Relaxed point defects in AgIn2AsS2 (I-4m2)

Each is one defect in a periodic cell, named by the atoms that it adds and removes. Nearby atoms may have rearranged, and its site needn't be the most stable one. Unless it was free, the lattice is the bulk crystal's, which may come from another functional.

One interstitial F atom (Ag9As9FIn18S18, charge +1), loosely relaxed in r2SCAN+rVV10:
55
Lattice="12.4578 0 0 0 12.4578 0 6.2289 6.2289 8.8809" pbc="T T T"
Ag 0.321 8.187 0.023
Ag 8.201 3.991 0.105
Ag 8.195 12.472 0.095
S 10.377 4.161 1.421
S 10.653 8.328 1.386
S 10.379 12.503 1.422
S 6.119 4.13 1.452
S 2.06 4.174 1.475
S 5.964 8.3 1.476
S 2.044 12.5 1.477
S 6.117 12.525 1.45
S 2.319 8.336 1.575
F 7.73 8.096 1.76
In 10.351 6.25 2.789
In 10.371 10.398 2.781
In 2.093 2.103 2.897
In 6.199 2.09 2.924
In 10.402 2.099 2.859
In 14.503 6.192 2.934
In 6.11 10.529 2.929
In 14.501 10.467 2.931
In 6.094 6.073 2.979
As 8.284 10.344 4.326
As 8.283 6.233 4.363
As 12.39 6.238 4.417
As 12.396 10.384 4.422
As 8.325 14.534 4.411
As 12.471 14.535 4.439
As 4.075 6.213 4.55
As 4.093 10.413 4.516
As 4.139 14.544 4.502
In 8.274 8.296 5.942
In 8.295 12.416 5.917
In 12.443 8.305 5.978
In 12.46 12.453 5.986
In 8.319 16.619 5.957
In 12.482 16.614 5.974
In 16.602 8.321 6.054
In 16.605 12.477 6.075
In 16.628 16.591 6.093
S 6.252 8.277 7.409
S 10.348 8.28 7.352
S 14.503 8.287 7.415
S 6.284 12.425 7.412
S 10.363 12.399 7.365
S 6.299 16.557 7.435
S 10.401 16.631 7.383
S 14.497 12.336 7.456
S 14.516 16.688 7.471
Ag 15.159 14.495 8.426
Ag 10.232 14.496 8.712
Ag 10.249 10.276 8.824
Ag 10.234 18.649 8.836
Ag 18.649 10.296 8.868
Ag 18.632 18.601 8.853

One interstitial F atom (Ag25As25FIn50S50, charge -1), relaxed in r2SCAN+rVV10:
151
Lattice="-10.3815 -10.3815 -8.8809 -10.3815 10.3815 -8.8809 10.3815 -10.3815 -8.8809" pbc="T T T"
In -8.273 -12.435 -23.773
In -8.299 -8.306 -23.778
As -6.208 -12.454 -22.196
As -10.377 -8.29 -22.216
As -6.232 -8.309 -22.203
In -14.531 -6.216 -20.665
In -10.384 -6.219 -20.661
In -6.229 -10.377 -20.631
In -10.355 -10.35 -20.636
In -6.233 -6.23 -20.646
S -4.165 -14.526 -19.219
S -8.293 -10.358 -19.202
S -4.152 -10.352 -19.215
S -12.458 -6.218 -19.243
S -8.314 -6.205 -19.237
S -4.16 -6.236 -19.232
S -16.603 -2.092 -19.242
S -12.46 -2.08 -19.24
S -8.314 -2.092 -19.237
S -4.161 -2.061 -19.233
Ag -4.153 -12.436 -17.763
Ag -12.457 -8.301 -17.788
Ag -8.336 -8.262 -17.763
Ag -12.457 -4.148 -17.767
Ag -4.176 -4.145 -17.778
Ag -16.571 -0.026 -17.77
Ag -8.337 -0.027 -17.764
Ag -4.082 -8.283 -17.705
Ag -0.042 -8.291 -17.714
Ag -16.608 -4.149 -17.746
Ag -8.295 -4.144 -17.737
Ag -4.089 -0.002 -17.71
Ag -0.039 -0.003 -17.719
S -2.067 -4.155 -16.38
S -2.069 -16.625 -16.315
S -6.246 -12.461 -16.312
S -2.069 -12.447 -16.309
S -10.401 -8.302 -16.29
S -6.24 -8.318 -16.33
S -14.526 -4.156 -16.287
S -10.39 -4.156 -16.291
S -6.226 -4.156 -16.287
S -18.663 0.01 -16.325
S -14.514 -0.009 -16.291
S -10.4 -0.01 -16.29
S -6.244 0.009 -16.331
S -2.062 -8.255 -16.229
S -2.065 -0.054 -16.238
In -2.074 -14.539 -14.915
In 2.084 -14.537 -14.899
In -6.225 -10.383 -14.899
In -2.071 -10.359 -14.895
In 2.075 -10.382 -14.894
In -6.252 -6.257 -14.897
In 2.11 -6.257 -14.893
In -14.523 -6.228 -14.865
In -10.39 -6.23 -14.871
In -14.519 -2.081 -14.869
In -10.39 -2.082 -14.872
In -6.253 -2.054 -14.899
In -2.072 2.047 -14.9
In -14.536 2.071 -14.88
In -10.381 2.069 -14.878
In -6.23 2.071 -14.899
In -2.071 -6.084 -14.767
In -2.073 -2.219 -14.777
As -4.149 -14.532 -13.353
As -0.003 -14.534 -13.349
As 4.15 -14.535 -13.324
As -8.296 -10.374 -13.327
As -4.151 -10.397 -13.335
As 0.002 -10.399 -13.326
As 4.144 -10.378 -13.321
As -4.22 -6.296 -13.322
As 0.075 -6.296 -13.319
As -12.455 -6.229 -13.298
As -8.317 -6.229 -13.321
As 4.169 -6.228 -13.309
F -2.079 -4.157 -13.32
As -12.454 -2.079 -13.299
As -8.318 -2.077 -13.322
As -4.218 -2.004 -13.329
As 0.068 -2.007 -13.324
As -12.461 2.072 -13.32
As -8.301 2.068 -13.327
As -4.151 2.095 -13.34
In -4.008 -4.148 -11.874
In -0.14 -4.15 -11.867
In -8.302 -12.454 -11.774
In -4.15 -12.467 -11.781
In -0.004 -12.47 -11.776
In 4.148 -12.456 -11.766
In -8.305 -8.304 -11.755
In -4.177 -8.335 -11.755
In 0.024 -8.334 -11.75
In -8.278 -4.152 -11.757
In -8.305 -0.002 -11.756
In -4.18 0.034 -11.759
In -12.46 4.15 -11.757
In -8.305 4.147 -11.769
In 4.148 -8.306 -11.749
In -12.459 -4.153 -11.737
In 4.125 -4.148 -11.749
In -12.459 0.005 -11.748
S -2.078 -8.3 -10.362
S -6.178 -4.138 -10.416
S 2.024 -4.141 -10.408
S -2.078 0.01 -10.368
S -10.375 4.142 -10.352
S -6.221 4.173 -10.363
S -10.374 8.322 -10.357
S -10.381 -8.322 -10.34
S -6.24 -8.316 -10.324
S 2.086 -8.318 -10.318
S 6.227 -8.323 -10.336
S -10.367 -4.147 -10.343
S -2.076 -4.142 -10.264
S -10.38 0.025 -10.338
S -6.241 0.023 -10.325
Ag -2.073 -10.367 -8.909
Ag -2.069 -6.251 -8.866
Ag -10.359 -6.229 -8.889
Ag -6.208 -6.161 -8.944
Ag 2.07 -6.165 -8.935
Ag 6.227 -6.228 -8.885
Ag -10.365 -2.059 -8.887
Ag -6.217 -2.114 -8.933
Ag 2.07 -2.114 -8.928
Ag -2.068 -2.025 -8.858
Ag -6.187 2.118 -8.885
Ag -10.335 6.239 -8.908
S -8.276 -6.229 -7.433
S -4.163 -6.238 -7.414
S 0.014 -6.239 -7.411
S 4.134 -6.232 -7.433
S -8.282 -2.077 -7.429
S -4.165 -2.071 -7.413
S 0.014 -2.074 -7.409
S -8.282 2.063 -7.443
S -4.133 2.081 -7.405
S -8.296 6.226 -7.402
In -4.154 -4.156 -6.007
In -0.002 -4.159 -6.002
In 4.146 -4.157 -6.019
In -4.157 -0.001 -5.995
In 0.002 -0.001 -5.995
As -2.08 -4.156 -4.44
As 2.078 -4.155 -4.445
As -2.077 -0.002 -4.439
In -2.08 -2.079 -2.878
In -2.079 2.068 -2.868
